Relaxed structures: I4mm BaSrTi2O6(110) [perovskite (100)] on Pmc21 InGaN2(100) [wurtzite (11-20)]

1 cell of BaSrTi2O6(110) on 1 of InGaN2(100), with [1-1-1] along [001]; the film is strained by +4.6% and −2.5% in the plane and −0.3% along its normal. The learned potential PET-MAD placed the film on the substrate, for up to three pairs of terminations. DFT then relaxed up to 6 Å on each side of the interface, with the rest of the substrate held and the rest of the film rigid, and the same atoms of each slab alone.

The strained slab of I4mm BaSrTi2O6(110) [perovskite (100)] alone (5 Ba, 30 O, 5 Sr and 10 Ti atoms), relaxed in r2SCAN+rVV10:
50
Lattice="5.4497 0 0 0 5.8485 0 0 0 30.72" pbc="T T F"
O 0.969 0.071 6.545
O 3.744 0.072 6.546
O 0.998 3.034 6.564
O 3.714 3.034 6.564
Ti 5.081 1.281 6.65
Ti 2.356 4.23 6.655
Ba 2.356 1.397 8.438
Sr 5.081 4.258 8.364
O 5.082 1.497 8.5
O 2.355 4.421 8.508
O 0.991 0.057 10.488
O 3.725 0.053 10.484
Ti 5.08 1.295 10.49
O 1.003 2.971 10.458
O 3.708 2.969 10.456
Ti 2.356 4.218 10.482
Sr 2.355 1.323 12.424
O 5.077 1.481 12.426
Ba 5.08 4.311 12.424
O 2.359 4.438 12.426
O 0.988 0.037 14.381
O 3.744 0.026 14.389
Ti 5.078 1.31 14.386
O 1.019 2.951 14.393
O 3.713 2.961 14.4
Ti 2.353 4.235 14.39
Ba 2.355 1.386 16.355
O 5.084 1.514 16.356
Sr 5.08 4.247 16.355
O 2.352 4.405 16.357
O 0.988 0.037 18.331
O 3.744 0.027 18.324
Ti 5.078 1.311 18.321
O 1.019 2.95 18.32
O 3.713 2.961 18.312
Ti 2.353 4.235 18.317
Ba 5.082 4.305 20.239
Sr 2.356 1.309 20.255
O 5.078 1.462 20.273
O 2.359 4.47 20.263
O 1.01 2.925 22.218
O 3.7 2.923 22.221
O 0.984 0.008 22.287
O 3.731 0.005 22.29
Ti 5.081 1.326 22.279
Ti 2.357 4.24 22.28
Sr 5.083 4.211 23.901
Ba 2.358 1.355 24.181
O 5.082 1.596 24.163
O 2.354 4.359 24.17

The interface (5 Ba, 14 Ga, 14 In, 28 N, 30 O, 5 Sr and 10 Ti atoms), relaxed in r2SCAN+rVV10:
106
Lattice="5.4497 0 0 0 5.8485 0 0 0 56" pbc="T T F"
N 4.89 1.085 7.386
N 2.165 4.765 7.387
In 2.839 0.889 7.495
In 0.112 4.96 7.492
Ga 0.002 1.978 9.004
N 1.946 2.096 8.996
N 4.671 3.754 8.995
Ga 2.727 3.872 9.004
In 2.729 1.014 10.704
N 4.904 1.08 10.703
In 0.004 4.834 10.703
N 2.178 4.769 10.704
Ga 0.007 1.987 12.364
N 1.951 2.085 12.364
N 4.676 3.763 12.364
Ga 2.732 3.862 12.364
In 2.726 1.012 14.034
N 4.896 1.078 14.034
In 0.001 4.837 14.034
N 2.172 4.771 14.034
Ga 0.007 1.987 15.705
N 1.951 2.085 15.705
N 4.676 3.763 15.705
Ga 2.732 3.862 15.705
In 2.726 1.012 17.375
N 4.896 1.078 17.375
In 0.001 4.837 17.375
N 2.172 4.771 17.375
Ga 0.007 1.987 19.046
N 1.951 2.085 19.046
N 4.676 3.763 19.046
Ga 2.732 3.862 19.046
In 2.726 1.012 20.717
N 4.896 1.078 20.717
In 0.001 4.837 20.717
N 2.172 4.771 20.717
Ga 0.007 1.987 22.387
N 1.951 2.085 22.387
N 4.676 3.763 22.387
Ga 2.732 3.862 22.387
In 2.726 1.012 24.058
N 4.896 1.078 24.058
In 0.001 4.837 24.058
N 2.172 4.771 24.058
Ga 0.007 2.02 25.681
N 1.95 2.064 25.742
Ga 2.731 3.842 25.739
N 4.674 3.789 25.727
N 4.85 1.11 27.334
In 2.712 0.941 27.429
N 2.157 4.727 27.435
In 0.016 4.92 27.384
Ga 0.019 2.193 28.789
N 1.852 2.013 29.008
N 4.638 3.845 28.953
Ga 2.742 3.712 29.054
O 3.498 0.349 30.728
Ti 2.02 1.315 30.944
O 0.754 5.8 30.913
O 3.082 3.445 30.957
Ti 4.814 4.367 30.986
O 0.457 2.947 31.149
Ba 4.715 1.447 32.907
O 2.042 1.512 32.889
Sr 1.973 4.315 32.931
O 4.636 4.545 32.93
O 0.613 3.047 34.832
O 0.62 0.123 34.884
O 3.33 0.105 34.93
Ti 1.988 1.366 34.882
O 3.357 3.017 34.873
Ti 4.694 4.299 34.877
Sr 4.698 1.389 36.834
O 1.97 1.546 36.835
Ba 1.973 4.377 36.834
O 4.702 4.504 36.835
O 0.637 0.092 38.799
O 3.331 0.103 38.791
Ti 1.971 1.376 38.796
O 0.606 3.027 38.81
O 3.362 3.017 38.803
Ti 4.696 4.301 38.8
Ba 4.697 1.452 40.764
O 1.977 1.58 40.766
Sr 1.973 4.313 40.764
O 4.695 4.471 40.766
O 0.637 0.093 42.734
O 3.331 0.102 42.741
Ti 1.971 1.377 42.731
O 0.606 3.027 42.721
O 3.362 3.016 42.729
Ti 4.696 4.301 42.727
Ba 1.975 4.371 44.649
Sr 4.699 1.375 44.665
O 1.971 1.528 44.682
O 4.702 4.536 44.673
O 0.593 2.989 46.63
O 3.353 2.991 46.628
O 0.624 0.071 46.7
O 3.327 0.074 46.697
Ti 1.974 1.391 46.689
Ti 4.699 4.306 46.69
Sr 1.976 4.277 48.31
Ba 4.7 1.421 48.591
O 1.975 1.661 48.572
O 4.697 4.425 48.579

The interface (5 Ba, 14 Ga, 14 In, 28 N, 30 O, 5 Sr and 10 Ti atoms), relaxed in r2SCAN+rVV10:
106
Lattice="5.4497 0 0 0 5.8485 0 0 0 56" pbc="T T F"
N 1.891 2.066 7.203
N 4.616 3.784 7.199
Ga 0.09 2.215 7.526
Ga 2.816 3.635 7.526
In 2.705 0.974 8.838
In 5.43 4.876 8.837
N 4.872 1.088 8.944
N 2.149 4.763 8.944
Ga 0.01 2.002 10.616
N 1.956 2.067 10.566
Ga 2.736 3.847 10.616
N 4.682 3.783 10.563
In 2.726 1.012 12.251
N 4.896 1.078 12.251
In 0.001 4.837 12.251
N 2.172 4.771 12.251
Ga 0.007 1.987 13.922
N 1.951 2.085 13.922
N 4.676 3.763 13.922
Ga 2.732 3.862 13.922
In 2.726 1.012 15.592
N 4.896 1.078 15.592
In 0.001 4.837 15.592
N 2.172 4.771 15.592
Ga 0.007 1.987 17.263
N 1.951 2.085 17.263
N 4.676 3.763 17.263
Ga 2.732 3.862 17.263
In 2.726 1.012 18.933
N 4.896 1.078 18.933
In 0.001 4.837 18.933
N 2.172 4.771 18.933
Ga 0.007 1.987 20.604
N 1.951 2.085 20.604
N 4.676 3.763 20.604
Ga 2.732 3.862 20.604
In 2.726 1.012 22.274
N 4.896 1.078 22.274
In 0.001 4.837 22.274
N 2.172 4.771 22.274
Ga 0.007 1.987 23.945
N 1.951 2.085 23.945
N 4.676 3.763 23.945
Ga 2.732 3.862 23.945
In 2.718 1.015 25.626
N 4.888 1.057 25.559
N 2.166 4.769 25.606
In 5.439 4.819 25.634
Ga 5.43 1.932 27.235
N 1.925 2.098 27.325
N 4.655 3.711 27.32
Ga 2.711 3.88 27.294
N 4.849 0.964 28.762
In 2.746 0.978 28.927
In 0.037 4.801 28.935
N 2.166 4.769 28.924
O 2.564 1.612 31.122
O 5.223 4.428 31.135
Ba 5.314 1.554 31.222
Sr 2.582 4.306 31.342
O 1.223 0.094 33.089
O 3.925 0.109 33.108
Ti 2.577 1.388 33.088
O 1.2 3.045 33.125
O 3.953 3.014 33.15
Ti 5.294 4.328 33.095
Sr 5.29 1.396 35.077
O 2.551 1.546 35.063
Ba 2.565 4.388 35.088
O 5.292 4.538 35.07
O 1.226 0.104 37.022
O 3.919 0.115 37.014
Ti 2.56 1.389 37.02
O 1.195 3.039 37.033
O 3.95 3.03 37.027
Ti 5.284 4.313 37.024
Ba 5.286 1.465 38.988
O 2.566 1.592 38.99
Sr 2.562 4.325 38.988
O 5.284 4.483 38.99
O 1.195 3.04 40.945
O 1.225 0.105 40.957
O 3.919 0.115 40.964
Ti 2.56 1.389 40.955
O 3.951 3.029 40.953
Ti 5.284 4.313 40.951
Sr 5.286 1.401 42.919
O 2.559 1.559 42.921
Ba 2.561 4.389 42.919
O 5.291 4.517 42.921
O 1.209 0.133 44.861
O 3.921 0.137 44.857
Ti 2.562 1.375 44.852
O 1.187 3.048 44.887
O 3.935 3.052 44.886
Ti 5.286 4.298 44.861
O 2.564 1.574 46.841
O 5.287 4.496 46.834
Ba 5.288 1.469 46.903
Sr 2.562 4.332 46.975
Ti 2.564 1.358 48.694
Ti 5.288 4.306 48.689
O 1.23 0.146 48.806
O 3.901 0.146 48.808
O 1.196 3.107 48.789
O 3.933 3.109 48.79

The strained slab of I4mm BaSrTi2O6(110) [perovskite (100)] alone (5 Ba, 30 O, 5 Sr and 10 Ti atoms), relaxed in r2SCAN+rVV10:
50
Lattice="5.4497 0 0 0 5.8485 0 0 0 30.72" pbc="T T F"
Ba 5.282 1.431 6.534
O 2.558 1.668 6.55
O 5.28 4.425 6.542
Sr 2.558 4.287 6.809
O 1.204 0.081 8.428
O 3.911 0.082 8.431
Ti 2.557 1.399 8.436
Ti 5.282 4.311 8.435
O 1.179 2.997 8.497
O 3.937 2.996 8.5
O 2.553 1.532 10.439
O 5.284 4.537 10.448
Sr 5.28 1.378 10.461
Ba 2.557 4.381 10.479
O 1.22 0.097 12.396
O 3.913 0.108 12.388
Ti 2.554 1.381 12.394
O 1.188 3.032 12.407
O 3.944 3.022 12.4
Ti 5.278 4.306 12.398
Ba 5.28 1.457 14.362
O 2.56 1.585 14.364
Sr 2.555 4.318 14.362
O 5.277 4.476 14.364
O 1.219 0.098 16.331
O 3.913 0.107 16.338
Ti 2.554 1.382 16.328
O 1.188 3.032 16.319
O 3.944 3.021 16.327
Ti 5.278 4.306 16.324
Sr 5.28 1.394 18.293
O 2.553 1.552 18.295
Ba 2.555 4.382 18.293
O 5.285 4.509 18.294
O 1.203 0.125 20.235
O 3.914 0.129 20.23
Ti 2.555 1.368 20.226
Ti 5.28 4.291 20.235
O 1.181 3.041 20.261
O 3.929 3.045 20.26
O 2.558 1.566 22.215
O 5.281 4.488 22.207
Ba 5.282 1.461 22.276
Sr 2.556 4.324 22.349
Ti 2.558 1.35 24.068
Ti 5.282 4.299 24.063
O 1.224 0.139 24.179
O 3.895 0.139 24.182
O 1.19 3.1 24.163
O 3.927 3.101 24.164
